Relaxed structures from a DFT study of interstitial C near the interface of SiO2 on the polar faces of 4H-SiC

They can include metastable forms and reference structures, such as a clean host or a free molecule. Learned potentials proposed many of the starting structures, and made any amorphous part.

A periodic cell (C92H8O63Si120), relaxed in r2SCAN:
283
Lattice="11.0972 0 0 -0.4268 11.089 0 -0.8096 0.6209 25.9901" pbc="T T T"
C 4.052 4.625 0.493
C 4.924 1.627 0.632
C 3.169 7.62 0.624
C 7.957 1.032 0.72
C 1.879 2.373 0.748
C 0.964 5.296 0.716
C 6.152 6.852 0.686
C 8.27 9.015 0.687
C 2.311 10.551 0.748
C 10.844 0.101 0.752
C 10.007 3.045 0.773
C 7.028 3.88 0.763
C 9.172 6.056 0.821
C 0.178 8.279 0.794
C 5.3 9.806 0.773
Si 3.619 2.889 1.223
Si 2.748 5.846 1.158
Si 6.591 2.164 1.33
Si 5.732 5.119 1.279
Si 7.846 7.311 1.345
Si 4.875 8.076 1.324
Si 1.891 8.809 1.334
Si 7.03 10.311 1.257
Si 4.029 11.034 1.348
Si 1.454 0.652 1.368
Si 0.6 3.571 1.37
Si 8.731 4.306 1.385
Si -0.231 6.576 1.428
Si 9.977 9.488 1.364
Si 9.628 1.355 1.48
C 2.75 5.831 3.114
C 1.468 0.656 3.248
C 6.595 2.138 3.22
C 3.619 2.886 3.151
C 0.619 3.598 3.249
C 5.728 5.099 3.181
C 7.874 7.308 3.227
C 4.88 8.06 3.207
C 1.905 8.793 3.222
C 10 9.508 3.247
C 7.035 10.3 3.179
C 4.035 11.024 3.228
C 9.602 1.376 3.317
C 8.735 4.342 3.256
C -0.221 6.56 3.28
Si 6.172 0.416 3.847
Si 3.186 1.166 3.844
Si 5.311 3.374 3.829
Si 2.341 4.114 3.809
Si 7.438 5.581 3.844
Si 4.45 6.328 3.812
Si 1.498 7.059 3.841
Si 6.593 8.559 3.827
Si 0.211 1.883 3.907
Si 8.299 2.618 3.879
Si 10.446 4.831 3.881
Si 9.582 7.792 3.878
Si 3.608 9.294 3.853
Si 0.62 10.014 3.868
Si 8.728 10.738 3.885
C 6.176 0.403 5.742
C 3.191 1.159 5.748
C 5.319 3.366 5.732
C 2.349 4.111 5.723
C 7.447 5.58 5.736
C 4.46 6.328 5.717
C 1.5 7.059 5.737
C 6.597 8.551 5.727
C 3.614 9.289 5.749
C 0.207 1.883 5.783
C 8.303 2.616 5.76
C 10.449 4.835 5.76
C 9.591 7.792 5.761
C 0.629 10.015 5.763
C 8.731 10.74 5.767
Si 1.489 0.654 6.393
Si 9.586 1.38 6.376
Si 6.592 2.123 6.368
Si 3.62 2.879 6.376
Si 0.647 3.614 6.372
Si 8.734 4.345 6.363
Si 5.736 5.096 6.352
Si 2.77 5.829 6.373
Si -0.209 6.563 6.363
Si 7.871 7.311 6.354
Si 4.892 8.051 6.361
Si 1.915 8.783 6.379
Si 10.019 9.517 6.388
Si 7.023 10.263 6.385
Si 4.044 11.012 6.38
C 9.59 1.376 8.249
C 8.743 4.341 8.241
C 5.738 5.096 8.237
C -0.199 6.566 8.239
C 7.874 7.314 8.229
C 1.491 0.656 8.283
C 6.593 2.113 8.252
C 3.625 2.872 8.277
C 0.656 3.613 8.252
C 2.772 5.826 8.273
C 4.899 8.047 8.257
C 1.92 8.781 8.271
C 10.027 9.52 8.271
C 7.027 10.264 8.277
C 4.047 11.006 8.278
Si 10.051 3.091 8.844
Si 7.005 3.845 8.832
Si 9.177 6.097 8.821
Si 7.887 0.903 8.905
Si 4.894 1.638 8.931
Si 1.923 2.386 8.918
Si 4.047 4.594 8.915
Si 1.067 5.331 8.905
Si 6.177 6.814 8.885
Si 3.202 7.55 8.912
Si 0.213 8.285 8.895
Si 8.314 9.027 8.889
Si 5.321 9.766 8.913
Si 2.344 10.507 8.907
Si -0.65 11.251 8.901
C 10.066 3.077 10.706
C 7.001 3.836 10.684
C 9.183 6.098 10.67
C 7.894 0.905 10.815
C 1.924 2.393 10.826
C 4.056 4.594 10.825
C 1.072 5.325 10.816
C 6.184 6.81 10.785
C 3.211 7.551 10.82
C 0.215 8.277 10.787
C 8.322 9.02 10.779
C 5.327 9.762 10.818
C 2.342 10.507 10.795
C -0.649 11.257 10.795
C 4.895 1.636 10.861
Si 8.75 4.337 11.104
Si 1.492 0.659 11.409
Si 9.603 1.406 11.449
Si 6.622 2.152 11.44
Si 5.788 5.075 11.401
Si -0.236 6.542 11.396
Si 7.904 7.277 11.382
Si 1.917 8.783 11.42
Si 10.035 9.524 11.393
Si 7.049 10.25 11.412
Si 3.616 2.887 11.502
Si 0.619 3.604 11.451
Si 2.784 5.829 11.459
Si 4.919 8.038 11.468
Si 4.037 10.98 11.466
C 8.758 4.319 12.829
C 1.502 0.661 13.268
C 5.835 5.058 13.291
C -0.258 6.513 13.3
C 7.929 7.245 13.275
C 1.906 8.783 13.298
C 10.045 9.537 13.264
C 7.062 10.239 13.284
C 9.603 1.428 13.432
C 6.638 2.162 13.371
C 0.578 3.606 13.401
C 2.805 5.846 13.367
C 4.942 8.027 13.421
C 4.043 10.965 13.385
C 3.596 2.91 13.473
Si 7.658 5.417 13.808
Si 9.622 7.793 13.844
Si 6.217 0.39 13.877
Si 8.377 2.858 13.884
Si 10.215 4.774 13.854
Si 1.444 7.061 13.904
Si 0.644 10.03 13.89
Si 8.754 10.748 13.927
Si 3.191 1.133 13.965
Si 0.245 1.856 13.991
Si 5.364 3.39 13.983
Si 2.246 4.191 14.046
Si 4.574 6.27 13.961
Si 6.693 8.497 13.953
Si 3.587 9.203 14.038
C 8.741 4.386 15.155
H 1.285 7.154 15.351
O 9.572 7.919 15.474
O 0.702 10.209 15.535
O 5.793 11.392 15.479
O 2.999 1.02 15.608
O 5.499 3.574 15.629
O 1.922 4.534 15.646
O 4.792 6.094 15.598
O 7.026 8.508 15.582
O 8.748 10.482 15.563
O 0.456 1.655 15.652
O 3.372 8.955 15.662
Si 8.513 8.966 16.139
Si 1.557 0.543 16.226
H 8.725 4.427 16.243
Si 5.111 4.827 16.589
Si 6.505 0.561 17.015
H 10.439 1.807 17.141
Si 2.329 5.178 17.088
O 2.517 6.785 17.114
Si 3.111 8.303 17.14
O 7.606 1.735 17.211
O 3.755 4.496 17.411
O 8.829 8.887 17.698
O 6.494 10.243 17.704
O 1.637 0.438 17.825
O 6.108 5.186 17.809
C 4.916 0.984 17.901
O 4.555 8.329 17.863
O 10.101 1.696 18.041
O 2.054 9.117 18.053
O 5.02 2.268 18.162
O 1.356 4.698 18.295
Si 8.619 2.188 18.398
O 8.578 3.8 18.629
Si 5.704 9.16 18.621
O 8.896 6.462 18.742
Si 1.508 10.36 18.938
Si 8.418 7.992 18.969
O 6.805 8.083 19.118
O 2.68 2.665 19.409
Si 5.679 5.313 19.412
Si 4.265 2.626 19.606
Si 8.541 5.116 19.574
Si 1.618 3.849 19.66
H 4.805 6.449 19.668
O 0.1 10.078 19.682
O 8.112 1.442 19.751
O 5.101 9.97 19.866
O 4.924 4.011 20.018
O 0.255 3.181 20.186
O 7.078 5.351 20.216
O 2.548 10.647 20.165
O 9.103 8.61 20.28
O 4.724 1.461 20.604
Si 4.072 10.933 20.642
O 9.561 4.963 20.813
Si -0.99 9.75 20.825
O 2.238 4.759 20.869
Si 8.61 1.176 21.267
O 9.239 11.036 21.29
Si -0.707 3.703 21.386
O 9.384 2.513 21.771
O 0.969 6.772 21.799
O -0.257 9.116 22.125
O 7.299 0.908 22.189
Si 1.533 5.311 22.218
O 4.511 10.646 22.187
O 0.285 4.287 22.555
Si 0.134 7.719 22.805
Si 5.585 11.498 23.061
O 9.906 6.873 23.241
O 2.477 5.519 23.518
O 5.192 1.548 23.834
O 8.824 4.464 24.089
O 1.102 7.958 24.087
O 4.074 3.697 24.198
O 9.777 2.036 24.317
O 5.052 5.983 24.293
O 3.92 8.174 24.26
O 6.664 8.236 24.263
O 2.4 10.127 24.333
O 8.69 10.38 24.32
O 6.138 10.637 24.299
O -0.011 11.219 24.328
O 2.591 1.59 24.362
Si 9.564 5.891 24.472
Si 3.649 5.173 24.593
Si 4.051 2.203 24.739
Si 5.307 7.503 24.807
Si 2.435 8.571 24.77
Si 7.302 9.661 24.823
Si 1.489 11.316 24.897
Si 9.624 11.621 24.878
Si 8.796 3.122 25.035
O 7.447 2.132 25.31
O -0.114 5.672 25.275
O 8.509 6.748 25.363
H 0.989 3.004 25.643
H 6.254 4.491 25.658
H -0.649 8.852 25.689
H 4.458 10.438 25.671

A periodic cell (C92H8O63Si120, charge +1, net moment 1 μB), relaxed in r2SCAN:
283
Lattice="11.0972 0 0 -0.4268 11.089 0 -0.8096 0.6209 25.9901" pbc="T T T"
C 4.057 4.651 0.522
C 4.922 1.655 0.645
C 3.171 7.64 0.639
C 7.958 1.052 0.732
C 0.966 5.318 0.73
C 6.154 6.875 0.702
C 8.268 9.04 0.695
C 10.846 0.122 0.765
C 1.882 2.395 0.76
C 10.009 3.067 0.787
C 7.03 3.902 0.777
C 9.172 6.077 0.834
C 0.177 8.3 0.806
C 5.301 9.829 0.784
C 2.313 10.571 0.758
Si 3.619 2.913 1.243
Si 2.749 5.868 1.178
Si 6.593 2.187 1.342
Si 5.737 5.142 1.3
Si 4.877 8.098 1.339
Si 1.89 8.83 1.347
Si 7.03 10.333 1.274
Si 1.456 0.673 1.379
Si 0.603 3.592 1.383
Si 8.732 4.327 1.401
Si -0.231 6.597 1.442
Si 7.847 7.334 1.358
Si 9.978 9.509 1.376
Si 4.03 11.055 1.359
Si 9.63 1.376 1.494
C 2.75 5.851 3.13
C 6.595 2.157 3.231
C 3.62 2.906 3.167
C 5.731 5.119 3.198
C 7.875 7.328 3.239
C 4.88 8.08 3.221
C 1.905 8.813 3.234
C 7.035 10.319 3.192
C 4.035 11.044 3.239
C 1.469 0.675 3.259
C 9.603 1.395 3.329
C 0.62 3.617 3.262
C 8.736 4.361 3.269
C -0.222 6.579 3.293
C 9.999 9.527 3.258
Si 5.312 3.393 3.841
Si 2.341 4.133 3.823
Si 4.45 6.348 3.825
Si 6.593 8.578 3.84
Si 6.172 0.436 3.858
Si 3.186 1.185 3.856
Si 0.212 1.902 3.918
Si 8.299 2.637 3.89
Si 10.447 4.85 3.893
Si 7.44 5.601 3.857
Si 1.498 7.079 3.853
Si 9.582 7.811 3.89
Si 3.608 9.314 3.864
Si 0.62 10.033 3.879
Si 8.728 10.757 3.897
C 5.319 3.383 5.744
C 2.349 4.128 5.736
C 7.448 5.597 5.748
C 4.46 6.345 5.73
C 6.596 8.568 5.739
C 6.176 0.419 5.753
C 3.19 1.175 5.76
C 0.207 1.9 5.794
C 8.303 2.633 5.771
C 10.449 4.851 5.772
C 1.5 7.076 5.75
C 9.591 7.809 5.772
C 3.614 9.306 5.76
C 0.628 10.032 5.774
C 8.731 10.757 5.779
Si 1.489 0.67 6.402
Si 9.586 1.397 6.384
Si 6.592 2.139 6.376
Si 3.619 2.895 6.385
Si 0.647 3.63 6.381
Si 8.735 4.362 6.372
Si 5.736 5.112 6.36
Si 2.769 5.846 6.382
Si -0.209 6.58 6.372
Si 7.871 7.328 6.363
Si 4.891 8.068 6.37
Si 1.915 8.8 6.389
Si 10.019 9.534 6.396
Si 7.022 10.28 6.393
Si 4.044 11.028 6.388
C 5.737 5.111 8.247
C 7.873 7.329 8.24
C 1.491 0.669 8.295
C 9.589 1.391 8.259
C 6.592 2.127 8.262
C 3.624 2.885 8.288
C 0.655 3.627 8.262
C 8.742 4.356 8.253
C 2.771 5.841 8.284
C -0.201 6.581 8.251
C 4.897 8.062 8.268
C 1.919 8.796 8.283
C 10.025 9.534 8.282
C 7.026 10.278 8.287
C 4.046 11.02 8.288
Si 7.005 3.858 8.838
Si 9.175 6.112 8.829
Si 7.887 0.917 8.91
Si 4.894 1.65 8.935
Si 1.921 2.4 8.924
Si 10.051 3.105 8.852
Si 4.046 4.608 8.918
Si 1.065 5.345 8.911
Si 6.176 6.829 8.89
Si 3.2 7.564 8.918
Si 0.211 8.299 8.902
Si 8.312 9.041 8.896
Si 5.32 9.781 8.917
Si 2.344 10.521 8.916
Si -0.652 11.264 8.906
C 10.066 3.09 10.717
C 7.001 3.847 10.693
C 9.179 6.112 10.681
C 7.893 0.917 10.822
C 1.922 2.404 10.836
C 4.054 4.605 10.832
C 1.068 5.337 10.826
C 6.182 6.823 10.794
C 3.208 7.561 10.83
C 0.212 8.289 10.797
C 8.319 9.032 10.789
C 5.326 9.776 10.826
C 2.344 10.519 10.812
C -0.652 11.267 10.803
C 4.895 1.645 10.871
Si 8.749 4.349 11.109
Si 1.487 0.669 11.41
Si 9.602 1.419 11.448
Si 6.622 2.162 11.44
Si 5.786 5.086 11.398
Si -0.24 6.555 11.401
Si 7.901 7.29 11.389
Si 1.914 8.792 11.425
Si 10.032 9.534 11.395
Si 7.048 10.263 11.414
Si 3.615 2.897 11.497
Si 0.62 3.618 11.459
Si 2.779 5.837 11.46
Si 4.917 8.053 11.466
Si 4.041 10.991 11.475
C 8.757 4.331 12.836
C 1.493 0.666 13.275
C 5.832 5.068 13.291
C -0.264 6.523 13.309
C 7.922 7.257 13.291
C 1.9 8.788 13.307
C 10.038 9.545 13.271
C 7.061 10.25 13.292
C 9.6 1.441 13.434
C 6.638 2.17 13.381
C 0.583 3.62 13.423
C 2.799 5.848 13.375
C 4.938 8.043 13.42
C 4.051 10.972 13.421
C 3.598 2.912 13.47
Si 7.655 5.428 13.811
Si 6.232 0.401 13.89
Si 3.181 1.139 13.945
Si 8.377 2.869 13.884
Si 10.213 4.785 13.863
Si 4.567 6.287 13.935
Si 1.439 7.063 13.909
Si 9.618 7.801 13.853
Si 0.635 10.031 13.889
Si 8.754 10.762 13.925
Si 0.238 1.869 13.99
Si 5.361 3.399 13.968
Si 6.686 8.511 13.959
Si 3.578 9.202 14.043
Si 2.263 4.186 14.056
C 8.735 4.394 15.164
H 1.282 7.135 15.358
O 9.567 7.93 15.489
O 0.678 10.2 15.544
O 5.918 11.415 15.515
O 2.964 1.017 15.593
O 5.488 3.588 15.624
O 4.786 6.144 15.575
O 7.011 8.552 15.599
O 8.749 10.507 15.567
O 0.434 1.66 15.661
O 2.029 4.46 15.69
O 3.348 8.936 15.673
Si 8.513 8.989 16.13
Si 1.516 0.537 16.218
H 8.719 4.439 16.251
Si 5.184 4.897 16.535
Si 6.46 0.539 17.07
H 10.346 1.807 17.071
Si 2.407 5.12 17.126
O 2.447 6.737 17.141
Si 3.078 8.238 17.126
C 4.629 0.947 17.331
O 7.342 1.819 17.446
O 3.893 4.574 17.468
O 6.277 5.266 17.67
O 8.773 8.958 17.703
O 1.65 0.428 17.824
O 4.106 1.952 17.783
O 4.545 8.18 17.811
O 9.946 1.569 17.92
O 6.264 10.284 17.897
O 2.083 9.104 18.073
Si 8.584 2.215 18.448
O 1.522 4.536 18.355
O 8.703 3.828 18.595
O 9.017 6.513 18.741
Si 5.63 8.986 18.668
Si 1.48 10.335 18.938
Si 8.437 8.011 18.96
O 6.815 7.978 19.065
Si 5.862 5.185 19.268
Si 4.402 2.45 19.433
Si 8.682 5.144 19.549
O 5.413 3.637 19.567
H 4.806 6.1 19.68
O 0.09 10.064 19.697
O 8.166 1.512 19.831
O 2.887 2.676 19.804
Si 1.76 3.842 19.805
O 5.08 1.123 19.994
O 4.925 9.554 19.992
O 2.563 10.714 20.108
O 7.195 5.345 20.155
O 0.392 3.145 20.281
O 9.039 8.683 20.284
Si 4.109 10.791 20.603
O 9.703 4.978 20.776
O 2.316 4.87 20.932
Si 10.084 9.777 20.853
Si 8.661 1.242 21.34
O 9.268 11.087 21.331
Si -0.609 3.724 21.43
O 9.451 2.572 21.822
O 0.974 6.835 21.824
O -0.29 9.136 22.143
O 7.33 0.998 22.237
O 4.5 10.842 22.156
Si 1.572 5.402 22.274
O 0.354 4.341 22.597
Si 0.117 7.752 22.841
Si 5.61 11.594 23.095
O 9.897 6.886 23.251
O 2.494 5.638 23.574
O 5.215 1.64 23.858
O 8.834 4.478 24.096
O 1.078 8.005 24.119
O 4 3.732 24.194
O 9.792 2.057 24.333
O 5.07 5.995 24.322
O 3.919 8.184 24.27
O 6.66 8.265 24.272
O 2.412 10.143 24.339
O 8.675 10.419 24.323
O 6.118 10.653 24.282
O -0.009 11.227 24.34
O 2.601 1.593 24.361
Si 9.559 5.908 24.492
Si 3.653 5.215 24.635
Si 4.035 2.245 24.76
Si 5.312 7.523 24.826
Si 2.436 8.588 24.789
Si 7.293 9.691 24.833
Si 1.492 11.326 24.908
Si 9.629 11.641 24.896
Si 8.806 3.14 25.051
O 7.461 2.141 25.32
O -0.114 5.702 25.287
O 8.497 6.76 25.375
H 0.994 3.027 25.655
H 6.259 4.518 25.672
H -0.649 8.872 25.701
H 4.459 10.457 25.682

A periodic cell (C92H8O63Si120, charge +1, net moment 1 μB), relaxed in r2SCAN:
283
Lattice="11.0972 0 0 -0.4268 11.089 0 -0.8096 0.6209 25.9901" pbc="T T T"
C 4.067 4.627 0.499
C 4.942 1.627 0.625
C 3.183 7.624 0.63
C 7.97 1.035 0.72
C 1.892 2.376 0.749
C 0.976 5.301 0.722
C 6.166 6.854 0.691
C 8.283 9.018 0.691
C 10.859 0.103 0.757
C 10.019 3.05 0.776
C 7.041 3.884 0.768
C 9.182 6.059 0.831
C 0.19 8.281 0.798
C 5.316 9.808 0.773
C 2.325 10.555 0.75
Si 3.633 2.889 1.224
Si 2.761 5.848 1.164
Si 6.605 2.168 1.334
Si 5.747 5.121 1.286
Si 4.89 8.079 1.33
Si 1.903 8.812 1.339
Si 7.044 10.314 1.262
Si 4.044 11.035 1.349
Si 1.467 0.655 1.373
Si 0.614 3.574 1.373
Si 8.742 4.309 1.395
Si -0.22 6.58 1.436
Si 7.858 7.315 1.354
Si 9.991 9.491 1.37
Si 9.641 1.358 1.484
C 2.761 5.833 3.117
C 6.605 2.14 3.223
C 3.632 2.887 3.152
C 5.739 5.101 3.187
C 7.884 7.311 3.233
C 4.891 8.062 3.212
C 1.916 8.796 3.226
C 7.046 10.302 3.182
C 4.047 11.026 3.229
C 1.48 0.658 3.252
C 9.613 1.378 3.319
C 0.63 3.6 3.252
C 8.745 4.343 3.263
C -0.212 6.562 3.287
C 10.011 9.51 3.252
Si 6.183 0.418 3.85
Si 3.197 1.167 3.846
Si 5.322 3.375 3.832
Si 2.353 4.114 3.811
Si 7.449 5.583 3.849
Si 4.46 6.33 3.815
Si 1.509 7.061 3.845
Si 6.603 8.562 3.832
Si 0.222 1.885 3.91
Si 8.309 2.619 3.883
Si 10.457 4.832 3.886
Si 9.592 7.794 3.884
Si 3.619 9.297 3.856
Si 0.63 10.016 3.872
Si 8.738 10.74 3.889
C 6.185 0.403 5.745
C 5.328 3.367 5.735
C 2.358 4.112 5.725
C 7.456 5.582 5.741
C 4.469 6.33 5.721
C 1.509 7.06 5.742
C 6.605 8.552 5.732
C 3.199 1.159 5.752
C 0.216 1.883 5.786
C 8.312 2.616 5.764
C 10.459 4.836 5.765
C 9.6 7.794 5.766
C 3.623 9.29 5.753
C 0.637 10.016 5.768
C 8.74 10.741 5.771
Si 1.497 0.655 6.395
Si 9.595 1.381 6.378
Si 6.601 2.124 6.369
Si 3.628 2.879 6.376
Si 0.656 3.614 6.373
Si 8.743 4.346 6.365
Si 5.744 5.097 6.352
Si 2.778 5.83 6.374
Si -0.2 6.565 6.365
Si 7.88 7.313 6.357
Si 4.9 8.053 6.363
Si 1.923 8.784 6.382
Si 10.027 9.518 6.391
Si 7.031 10.264 6.387
Si 4.053 11.012 6.381
C 8.75 4.342 8.245
C 5.744 5.097 8.239
C -0.193 6.567 8.244
C 7.881 7.315 8.235
C 1.498 0.655 8.289
C 9.598 1.375 8.253
C 6.6 2.113 8.255
C 3.632 2.871 8.28
C 0.663 3.612 8.255
C 2.778 5.826 8.276
C 4.905 8.048 8.262
C 1.926 8.782 8.277
C 10.032 9.521 8.278
C 7.034 10.263 8.282
C 4.054 11.005 8.282
Si 10.057 3.09 8.844
Si 7.012 3.846 8.829
Si 9.183 6.098 8.822
Si 7.895 0.902 8.905
Si 4.901 1.637 8.929
Si 1.929 2.385 8.917
Si 4.053 4.593 8.912
Si 1.072 5.33 8.904
Si 6.183 6.815 8.884
Si 3.208 7.55 8.91
Si 0.218 8.285 8.897
Si 8.319 9.028 8.893
Si 5.328 9.767 8.913
Si 2.352 10.508 8.91
Si -0.643 11.25 8.904
C 10.07 3.074 10.71
C 7.007 3.837 10.683
C 9.187 6.1 10.675
C 7.9 0.902 10.819
C 1.928 2.39 10.83
C 4.06 4.592 10.826
C 1.073 5.323 10.818
C 6.188 6.81 10.788
C 3.215 7.549 10.821
C 0.218 8.277 10.794
C 8.325 9.021 10.789
C 5.332 9.762 10.825
C 2.351 10.507 10.805
C -0.643 11.255 10.805
C 4.9 1.635 10.864
Si 8.755 4.337 11.102
Si 1.498 0.657 11.412
Si 9.608 1.403 11.448
Si 6.63 2.153 11.427
Si 0.622 3.601 11.448
Si 5.792 5.074 11.393
Si -0.232 6.542 11.396
Si 7.908 7.277 11.384
Si 1.921 8.78 11.417
Si 10.038 9.522 11.398
Si 7.052 10.25 11.417
Si 3.619 2.885 11.495
Si 2.784 5.826 11.451
Si 4.922 8.036 11.463
Si 4.046 10.982 11.47
C 8.762 4.321 12.829
C 1.509 0.656 13.28
C 5.837 5.057 13.287
C -0.255 6.511 13.307
C 7.929 7.245 13.285
C 1.909 8.779 13.297
C 10.044 9.534 13.28
C 7.06 10.238 13.303
C 9.605 1.423 13.445
C 6.647 2.164 13.356
C 0.578 3.599 13.402
C 2.801 5.84 13.362
C 4.94 8.023 13.422
C 4.058 10.966 13.412
C 3.599 2.907 13.475
Si 7.66 5.416 13.806
Si 6.23 0.406 13.875
Si 8.384 2.86 13.878
Si 10.219 4.772 13.855
Si 4.566 6.264 13.938
Si 1.448 7.057 13.904
Si 9.625 7.786 13.85
Si 0.648 10.021 13.888
Si 8.755 10.743 13.935
Si 3.197 1.133 13.97
Si 0.249 1.851 13.992
Si 5.369 3.384 13.957
Si 2.243 4.186 14.037
Si 6.687 8.489 13.956
Si 3.586 9.198 14.031
C 8.74 4.385 15.155
H 1.298 7.151 15.355
O 6.279 0.436 15.509
O 9.572 7.907 15.489
O 0.705 10.187 15.54
O 3.011 1.014 15.623
O 5.521 3.548 15.612
O 1.901 4.524 15.641
O 4.762 6.079 15.581
O 7.007 8.505 15.599
O 8.71 10.471 15.588
O 0.467 1.634 15.661
O 3.354 8.956 15.66
Si 8.504 8.936 16.144
Si 1.567 0.518 16.219
H 8.723 4.428 16.243
Si 5.096 4.808 16.536
Si 6.908 0.626 16.927
O 8.069 1.687 17.13
H -0.444 1.946 17.143
Si 2.335 5.143 17.078
O 2.576 6.742 17.12
Si 3.108 8.276 17.12
O 3.751 4.395 17.363
O 5.682 1.622 17.689
O 8.772 8.888 17.717
O 6.457 10.355 17.737
O 6.096 5.165 17.753
O 4.568 8.358 17.816
O 1.256 11.473 17.823
C 4.55 1.494 18.091
O 10.426 2.021 18.085
O 2.05 9.057 18.071
O 1.359 4.726 18.303
Si 8.888 2.279 18.434
Si 5.667 9.211 18.602
O 8.587 3.85 18.703
O 8.814 6.501 18.844
Si 1.453 10.288 18.937
Si 8.361 8.039 19.023
O 6.747 8.164 19.163
Si 5.598 5.219 19.329
O 2.468 2.64 19.502
Si 4.04 2.511 19.604
H 4.647 6.292 19.595
O 0.031 10.045 19.649
O 8.31 1.435 19.698
Si 1.5 3.92 19.702
Si 8.452 5.153 19.666
O 4.922 3.808 19.775
O 4.981 10.077 19.753
O 0.094 3.37 20.225
O 6.939 5.319 20.209
O 2.478 10.595 20.181
O 9.02 8.685 20.33
O 4.595 1.402 20.614
Si 3.982 10.871 20.718
O 2.213 4.766 20.903
Si -1.008 9.769 20.862
O 9.385 5.042 20.974
Si 8.64 1.199 21.276
O 9.299 11.089 21.359
Si 10.283 3.806 21.497
O 9.32 2.563 21.828
O 0.968 6.787 21.815
O 7.264 0.887 22.087
O -0.238 9.123 22.123
O 4.524 10.581 22.205
Si 1.524 5.333 22.262
O 0.248 4.345 22.616
Si 0.138 7.734 22.83
Si 5.602 11.491 23.05
O 9.904 6.902 23.262
O 2.487 5.525 23.539
O 5.184 1.546 23.779
O 8.844 4.468 24.086
O 1.114 7.972 24.098
O 4.095 3.701 24.191
O 9.785 2.037 24.325
O 5.066 5.989 24.294
O 3.933 8.18 24.261
O 6.668 8.253 24.261
O 2.416 10.134 24.331
O 8.714 10.378 24.321
O 6.183 10.665 24.287
O 0.006 11.227 24.327
O 2.607 1.594 24.355
Si 9.567 5.902 24.486
Si 3.669 5.174 24.608
Si 4.068 2.205 24.73
Si 5.32 7.509 24.814
Si 2.452 8.58 24.782
Si 7.325 9.665 24.83
Si 1.504 11.322 24.902
Si 9.642 11.623 24.887
Si 8.806 3.127 25.042
O 7.448 2.144 25.307
O -0.107 5.691 25.28
O 8.498 6.742 25.371
H 1 3.005 25.644
H 6.269 4.497 25.663
H -0.638 8.855 25.693
H 4.473 10.437 25.671
